Relaxed surfaces of CaY2Ga6 (P6/mmm)

Miller indices refer to the conventional cell with roughly a = 7.3 Å, c = 4.2 Å. A slab's termination, or an adsorbate's site, needn't be the most stable one. Unless it was free, the lattice is the bulk crystal's, which may come from another functional.

A (11-21) slab (4 Ca, 24 Ga and 8 Y atoms), relaxed in r2SCAN:
36
Lattice="8.3975 0 0 -1.0223 8.335 0 0 0 24.4878" pbc="T T F"
Ga 0.24 0.271 7.826
Ga 5.436 2.964 7.753
Ga 2.28 5.756 7.753
Ca 5.311 6.002 8.026
Y 3.187 0.392 8.196
Y 0.001 3.211 8.196
Ga 3.14 3.549 8.412
Ga 6.308 0.815 8.474
Ga 0.041 6.361 8.474
Ga 2.092 2.364 10.326
Ga 7.333 5.126 10.346
Ga 4.195 7.902 10.346
Y 5.227 2.758 10.907
Y 2.101 5.524 10.907
Ca 7.349 8.306 10.9
Ga 3.206 0.433 11.374
Ga 0.04 3.235 11.374
Ga 5.295 5.984 11.38
Ga 7.309 1.96 13.114
Ga 4.198 4.745 13.108
Ga 1.056 7.493 13.114
Ca 2.143 2.422 13.588
Y 7.392 5.204 13.581
Y 4.266 7.97 13.581
Ga 5.298 2.826 14.141
Ga 2.16 5.602 14.141
Ga 0.026 0.029 14.162
Ga 4.207 1.579 16.014
Ga 1.055 4.368 16.014
Ga 6.353 7.179 16.076
Y 7.328 2.002 16.291
Y 1.095 7.517 16.291
Ca 4.182 4.726 16.462
Ga 1.878 2.122 16.662
Ga 7.213 4.972 16.735
Ga 4.057 7.765 16.735

A (10-11) slab (6 Ca, 36 Ga and 12 Y atoms), relaxed in r2SCAN with the first 20 atoms held:
54
Lattice="8.3975 0 0 2.1176 13.0959 0 0 0 25.8074" pbc="T T F"
Ca 2.118 1.015 11.152
Ca 7.375 7.563 11.152
Ga 5.279 1.183 11.731
Ga 4.228 3.375 11.731
Ga 2.139 7.731 11.731
Ga 9.485 9.923 11.731
Y 7.375 3.537 12.32
Y 4.235 10.085 12.32
Ga 2.125 3.715 12.904
Ga 1.088 5.879 12.904
Ga 7.383 10.263 12.904
Ga 6.345 12.427 12.904
Y 4.235 6.058 13.487
Y 9.493 12.606 13.487
Ga 1.074 1.863 14.076
Ga 7.383 6.219 14.076
Ga 6.332 8.411 14.076
Ga 4.243 12.767 14.076
Ca 4.235 2.031 14.655
Ca 9.493 8.579 14.655
Ca 0.211 0.085 7.824
Ga 3.501 0.29 8.373
Ga 2.388 2.53 8.375
Ga 8.913 6.893 8.554
Ga 7.851 9.207 8.562
Y 5.271 2.559 8.962
Y 2.301 9.106 8.989
Ga 8.428 2.751 9.22
Ga 4.308 11.409 9.208
Ga 7.477 4.968 9.406
Ga 5.45 9.284 9.414
Y 2.187 5.002 9.998
Y 7.387 11.677 10.022
Ga 7.38 0.887 10.545
Ga 5.306 5.213 10.536
Ga 4.302 7.43 10.613
Ga 2.231 11.782 10.631
Ga 7.308 2.164 15.194
Ga 3.1 10.908 15.176
Ga 6.305 4.382 15.272
Ga 4.23 8.707 15.262
Y 1.026 4.592 15.81
Y 6.341 11.013 15.785
Ga 6.16 0.311 16.393
Ga 4.134 4.627 16.402
Ga 3.183 6.843 16.587
Ga 9.42 11.281 16.6
Y 0.912 0.489 16.818
Y 6.339 7.035 16.845
Ga 3.759 0.387 17.245
Ga 2.698 2.702 17.254
Ga 9.223 7.065 17.433
Ga 8.109 9.305 17.434
Ca 3.002 9.51 17.984

A (0001) slab (3 Ca, 18 Ga and 6 Y atoms), relaxed in r2SCAN with the first 9 atoms held:
27
Lattice="7.2619 0 0 -3.6309 6.289 0 0 0 25.8424" pbc="T T F"
Ga 2.431 0 11.867
Ga 4.831 0 11.867
Ga -1.216 2.106 11.867
Ga 1.216 2.106 11.867
Ga -2.415 4.183 11.867
Ga 2.415 4.183 11.867
Ca 0 0 13.975
Y 3.631 2.096 13.975
Y 0 4.193 13.975
Ga 2.407 0 7.989
Ga 4.855 0 7.989
Ga -1.204 2.085 7.989
Ga 1.204 2.085 7.989
Ga -2.427 4.204 7.989
Ga 2.427 4.204 7.989
Y 3.631 2.096 9.751
Y 0 4.193 9.751
Ca 0 0 9.854
Ga 2.424 0 16.1
Ga 4.838 0 16.1
Ga -1.212 2.099 16.1
Ga 1.212 2.099 16.1
Ga -2.419 4.19 16.1
Ga 2.419 4.19 16.1
Y 3.631 2.096 17.892
Y 0 4.193 17.892
Ca 0 0 18.108

A (30-32) slab (7 Ca, 42 Ga and 14 Y atoms), relaxed in r2SCAN:
63
Lattice="7.2619 0 0 0 17.8395 0 0 0 24.2327" pbc="T T F"
Ca 0 14.939 7.614
Ga 1.201 6.139 7.748
Ga 6.061 6.139 7.748
Ga 1.241 0.361 7.791
Ga 6.021 0.361 7.791
Y 0 3.045 7.812
Y 0 8.875 7.841
Ga 1.219 12.112 7.765
Ga 6.043 12.112 7.765
Ga 2.417 4.443 9.03
Ga 4.844 4.443 9.03
Ga 2.427 16.384 9.013
Ga 4.835 16.384 9.013
Y 3.631 1.482 9.146
Ca 3.631 7.428 9.076
Ga 2.405 10.417 9.067
Ga 4.856 10.417 9.067
Y 3.631 13.339 9.093
Ga 1.236 14.849 10.549
Ga 6.026 14.849 10.549
Ga 1.245 3.019 10.627
Ga 6.017 3.019 10.627
Ga 1.222 8.923 10.639
Ga 6.04 8.923 10.639
Y 0 11.853 10.743
Ca 0 17.802 10.698
Y 0 5.926 10.772
Ga 2.435 1.495 12.116
Ga 4.827 1.495 12.116
Y 3.631 4.485 12.12
Ga 2.419 7.417 12.146
Ga 4.843 7.417 12.146
Ca 3.631 10.415 12.116
Ga 2.419 13.413 12.087
Ga 4.843 13.413 12.087
Y 3.631 16.345 12.113
Ca 0 3.028 13.534
Y 0 8.977 13.49
Y 0 14.904 13.461
Ga 1.222 11.907 13.594
Ga 6.04 11.907 13.594
Ga 1.245 17.811 13.605
Ga 6.017 17.811 13.605
Ga 1.236 5.981 13.684
Ga 6.026 5.981 13.684
Y 3.631 1.509 15.086
Y 3.631 7.491 15.14
Ga 2.427 4.446 15.22
Ga 4.835 4.446 15.22
Ga 2.405 10.413 15.165
Ga 4.856 10.413 15.165
Ca 3.631 13.402 15.157
Ga 2.417 16.387 15.203
Ga 4.844 16.387 15.203
Ga 1.241 2.63 16.442
Ga 6.021 2.63 16.442
Y 0 11.955 16.391
Y 0 17.785 16.42
Ga 1.219 8.718 16.468
Ga 6.043 8.718 16.468
Ga 1.201 14.691 16.485
Ga 6.061 14.691 16.485
Ca 0 5.891 16.619
